Relaxed structures: In3AsSSe2

Films of In3AsSSe2 with (100) faces were cut to different thicknesses. Each has the bulk's composition, and bare surfaces. Indices refer to the conventional cell of the ordered crystal (Pmn21). The in-plane lattice was held at the bulk's, and all atoms relaxed.

In3AsSSe2 (Pmn21), relaxed in PBEsol:
{"group": "Pmn2_1", "cell": {"a": 4.11, "b": 16.437, "c": 5.87}, "sites": [["As", "2a", 0, 0.9318, 0.2319], ["In", "2a", 0, 0.0679, 0.0009], ["In", "2a", 0, 0.5643, 0.9559], ["In", "2a", 0, 0.8001, 0.977], ["S", "2a", 0, 0.1981, 0.2196], ["Se", "2a", 0, 0.4242, 0.1717], ["Se", "2a", 0, 0.6794, 0.2415]]}

The (100) surface of In3AsSSe2 (Pmn21), 4.1 Å film, relaxed in HSE06:
14
Lattice="16.7307 0 0 0 5.9747 0 0 0 15.0552" pbc="T T F"
As 1.002 4.232 6.03
Se 5.234 4.162 6.092
Se 9.546 3.936 6.553
S 13.554 4.075 6.764
In 3.146 3.074 6.965
In 7.232 3.045 7.113
In 15.735 3.159 7.279
In 0.996 0.172 7.777
In 9.499 0.058 7.942
In 13.584 0.086 8.09
S 3.177 1.088 8.292
Se 7.185 0.948 8.503
Se 11.496 1.174 8.963
As 15.729 1.244 9.025

The (100) surface of In3AsSSe2 (Pmn21), 4.1 Å film, relaxed in PBEsol:
14
Lattice="16.437 0 0 0 5.87 0 0 0 15.0552" pbc="T T F"
As 0.925 4.136 5.953
Se 5.153 4.199 6.065
Se 9.489 3.814 6.662
In 3.093 3.024 6.879
S 13.219 3.951 6.889
In 7.114 3.024 7.087
In 15.441 3.085 7.325
In 0.996 0.15 7.731
In 9.323 0.089 7.968
In 13.344 0.089 8.176
S 3.218 1.015 8.166
Se 6.948 0.879 8.393
Se 11.284 1.264 8.99
As 15.512 1.201 9.103

The (100) surface of In3AsSSe2 (Pmn21), 4.1 Å film, relaxed in r2SCAN:
14
Lattice="16.6584 0 0 0 5.9383 0 0 0 15.0552" pbc="T T F"
As 0.976 4.197 6.001
Se 5.216 4.161 6.047
Se 9.54 3.903 6.58
S 13.46 4.032 6.806
In 3.136 3.058 6.926
In 7.201 3.044 7.1
In 15.66 3.131 7.292
In 0.999 0.162 7.763
In 9.458 0.075 7.956
In 13.523 0.088 8.129
S 3.199 1.063 8.249
Se 7.119 0.934 8.475
Se 11.442 1.192 9.008
As 15.682 1.228 9.054

The (100) surface of In3AsSSe2 (Pmn21), 6.2 Å film, relaxed in HSE06:
21
Lattice="16.7307 0 0 0 5.9747 0 0 0 17.1105" pbc="T T F"
Se 5.176 2.962 5.122
As 1.297 4.731 6.143
Se 9.039 4.424 6.251
S 13.863 4.565 6.399
In 3.158 3.032 6.617
In 7.176 2.841 6.66
In 15.886 3.389 6.831
Se 7.103 1.102 8.555
Se 11.397 1.168 8.555
S 3.311 1.449 8.555
As 15.712 1.423 8.555
In 9.53 5.447 8.555
In 13.466 5.667 8.555
In 1.188 5.916 8.555
In 15.886 3.389 10.279
In 7.176 2.841 10.45
In 3.158 3.032 10.494
S 13.863 4.565 10.712
Se 9.039 4.424 10.86
As 1.297 4.731 10.968
Se 5.176 2.962 11.989

The (100) surface of In3AsSSe2 (Pmn21), 6.2 Å film, relaxed in PBEsol:
21
Lattice="16.437 0 0 0 5.87 0 0 0 17.1105" pbc="T T F"
Se 5.109 2.925 5.108
As 1.278 4.682 6.126
Se 8.978 4.296 6.261
S 13.539 4.502 6.386
In 3.106 2.96 6.625
In 7.086 2.75 6.668
In 15.577 3.358 6.84
Se 6.922 0.999 8.555
Se 11.166 1.262 8.555
S 3.326 1.383 8.555
As 15.407 1.395 8.555
In 9.343 5.388 8.555
In 13.179 5.586 8.555
In 1.178 5.803 8.555
In 15.577 3.358 10.27
In 7.086 2.75 10.442
In 3.106 2.96 10.486
S 13.539 4.502 10.724
Se 8.978 4.296 10.85
As 1.278 4.682 10.984
Se 5.109 2.925 12.002

The (100) surface of In3AsSSe2 (Pmn21), 6.2 Å film, relaxed in r2SCAN:
21
Lattice="16.6584 0 0 0 5.9383 0 0 0 17.1105" pbc="T T F"
Se 5.171 2.988 5.132
As 1.283 4.707 6.134
Se 9.065 4.358 6.255
S 13.753 4.535 6.395
In 3.141 3.008 6.619
In 7.174 2.804 6.666
In 15.791 3.376 6.824
Se 7.06 1.048 8.555
Se 11.336 1.223 8.555
S 3.314 1.416 8.555
As 15.629 1.414 8.555
In 9.494 5.431 8.555
In 13.387 5.656 8.555
In 1.175 5.871 8.555
In 15.791 3.376 10.287
In 7.174 2.804 10.444
In 3.141 3.008 10.491
S 13.753 4.535 10.716
Se 9.065 4.358 10.855
As 1.283 4.707 10.976
Se 5.171 2.988 11.978

The (100) surface of In3AsSSe2 (Pmn21), 8.2 Å film, relaxed in HSE06:
28
Lattice="16.7307 0 0 0 5.9747 0 0 0 19.1657" pbc="T T F"
Se 4.908 3.584 5.47
As 0.639 4.521 5.977
Se 8.756 4.283 6.334
In 2.726 3.1 6.536
S 13.192 4.286 6.882
In 15.365 3.277 7.054
In 6.61 3.324 7.364
S 2.954 1.275 8.21
In 0.866 5.821 8.29
In 9.291 5.651 8.363
Se 7.107 1.105 8.706
As 15.44 1.299 8.739
In 13.286 5.664 8.865
Se 11.227 1.189 9.349
Se 5.504 4.176 9.816
In 3.445 2.677 10.301
As 1.29 4.286 10.427
Se 9.624 4.092 10.459
In 7.439 2.663 10.803
In 15.865 2.833 10.876
S 13.777 4.262 10.956
In 10.12 0.336 11.802
In 1.366 0.29 12.112
S 3.539 1.299 12.283
In 14.004 0.112 12.63
Se 7.975 1.296 12.832
As 16.091 1.534 13.189
Se 11.823 0.596 13.696

The (100) surface of In3AsSSe2 (Pmn21), 8.2 Å film, relaxed in PBEsol:
28
Lattice="16.437 0 0 0 5.87 0 0 0 19.1657" pbc="T T F"
Se 4.812 3.682 5.49
As 0.558 4.416 5.952
Se 8.69 4.205 6.355
In 2.659 3.033 6.535
S 12.806 4.113 6.965
In 15.023 3.189 7.098
In 6.502 3.342 7.376
S 2.994 1.167 8.14
In 0.866 5.677 8.272
In 9.142 5.61 8.379
Se 6.91 1.09 8.707
As 15.147 1.213 8.772
In 12.99 5.506 8.931
Se 11.035 1.288 9.38
Se 5.402 4.223 9.785
In 3.447 2.571 10.234
As 1.29 4.148 10.393
Se 9.527 4.025 10.458
In 7.295 2.675 10.787
In 15.572 2.742 10.894
S 13.443 4.102 11.025
In 9.935 0.407 11.79
In 1.414 0.254 12.068
S 3.631 1.178 12.201
In 13.778 0.098 12.631
Se 7.747 1.27 12.811
As 15.879 1.481 13.214
Se 11.625 0.747 13.675

The (100) surface of In3AsSSe2 (Pmn21), 8.2 Å film, relaxed in r2SCAN:
28
Lattice="16.6584 0 0 0 5.9383 0 0 0 19.1657" pbc="T T F"
Se 4.873 3.673 5.489
As 0.601 4.464 5.961
Se 8.765 4.258 6.34
In 2.705 3.069 6.529
S 13.07 4.208 6.914
In 15.263 3.225 7.062
In 6.587 3.36 7.367
S 2.981 1.215 8.173
In 0.867 5.754 8.276
In 9.273 5.651 8.363
Se 7.066 1.119 8.691
As 15.368 1.252 8.752
In 13.209 5.596 8.894
Se 11.201 1.237 9.351
Se 5.458 4.206 9.815
In 3.449 2.627 10.272
As 1.29 4.221 10.413
Se 9.593 4.088 10.475
In 7.385 2.682 10.803
In 15.792 2.785 10.89
S 13.678 4.185 10.993
In 10.072 0.391 11.799
In 1.395 0.256 12.104
S 3.589 1.239 12.251
In 13.954 0.1 12.637
Se 7.893 1.289 12.825
As 16.057 1.495 13.205
Se 11.785 0.704 13.677

The (100) surface of In3AsSSe2 (Pmn21), 10.3 Å film, relaxed in HSE06:
35
Lattice="16.7307 0 0 0 5.9747 0 0 0 21.2209" pbc="T T F"
Se 5.2 3.351 5.378
As 1.224 4.613 6.105
Se 9.243 4.31 6.299
S 13.673 4.366 6.461
In 3.153 3.049 6.796
In 7.227 2.958 6.818
In 15.796 3.372 6.861
In 1.118 5.898 8.434
Se 11.438 1.325 8.474
As 15.649 1.354 8.479
In 9.525 5.666 8.455
In 13.437 5.755 8.45
Se 7.165 1.066 8.577
S 3.253 1.317 8.579
In 7.298 2.716 10.61
In 3.232 2.829 10.61
In 15.671 2.892 10.61
Se 9.504 4.102 10.61
Se 5.298 4.302 10.61
As 1.135 4.4 10.61
S 13.675 4.397 10.61
Se 7.165 1.066 12.644
S 3.253 1.317 12.642
Se 11.438 1.325 12.747
As 15.649 1.354 12.741
In 9.525 5.666 12.766
In 13.437 5.755 12.771
In 1.118 5.898 12.786
In 3.153 3.049 14.425
In 7.227 2.958 14.403
In 15.796 3.372 14.36
S 13.673 4.366 14.76
Se 9.243 4.31 14.922
As 1.224 4.613 15.116
Se 5.2 3.351 15.843

The (100) surface of In3AsSSe2 (Pmn21), 10.3 Å film, relaxed in PBEsol:
35
Lattice="16.437 0 0 0 5.87 0 0 0 21.2209" pbc="T T F"
Se 5.156 3.471 5.477
As 1.191 4.553 6.098
Se 9.242 4.129 6.385
S 13.299 4.244 6.501
In 3.108 3.007 6.845
In 7.152 2.89 6.889
In 15.469 3.344 6.885
In 1.126 5.795 8.443
As 15.355 1.317 8.485
Se 11.194 1.411 8.469
In 9.344 5.571 8.502
In 13.137 5.667 8.477
Se 6.948 0.962 8.604
S 3.299 1.246 8.588
In 7.207 2.644 10.61
In 3.216 2.771 10.61
In 15.342 2.843 10.61
Se 9.459 3.947 10.61
As 1.111 4.31 10.61
Se 5.254 4.294 10.61
S 13.297 4.271 10.61
Se 6.948 0.962 12.616
S 3.299 1.246 12.633
As 15.355 1.317 12.736
In 9.344 5.571 12.719
In 13.137 5.667 12.744
Se 11.194 1.411 12.752
In 1.126 5.795 12.778
In 7.152 2.89 14.332
In 15.469 3.344 14.336
In 3.108 3.007 14.376
S 13.299 4.244 14.72
Se 9.242 4.129 14.836
As 1.191 4.553 15.123
Se 5.156 3.471 15.744

The (100) surface of In3AsSSe2 (Pmn21), 10.3 Å film, relaxed in r2SCAN:
35
Lattice="16.6584 0 0 0 5.9383 0 0 0 21.2209" pbc="T T F"
Se 5.198 3.457 5.44
As 1.206 4.578 6.095
Se 9.28 4.251 6.32
S 13.558 4.316 6.466
In 3.141 3.036 6.815
In 7.226 2.954 6.842
In 15.7 3.348 6.856
In 1.116 5.848 8.433
As 15.572 1.33 8.479
Se 11.385 1.365 8.478
In 9.491 5.644 8.466
In 13.354 5.718 8.457
Se 7.11 1.034 8.576
S 3.275 1.274 8.574
In 7.273 2.692 10.61
In 3.228 2.791 10.61
In 15.579 2.863 10.61
Se 9.499 4.054 10.61
Se 5.279 4.295 10.61
S 13.555 4.336 10.61
As 1.126 4.354 10.61
Se 7.11 1.034 12.645
S 3.275 1.274 12.647
As 15.572 1.33 12.742
Se 11.385 1.365 12.743
In 9.491 5.644 12.755
In 13.354 5.718 12.764
In 1.116 5.848 12.788
In 3.141 3.036 14.406
In 7.226 2.954 14.379
In 15.7 3.348 14.365
S 13.558 4.316 14.755
Se 9.28 4.251 14.901
As 1.206 4.578 15.126
Se 5.198 3.457 15.781
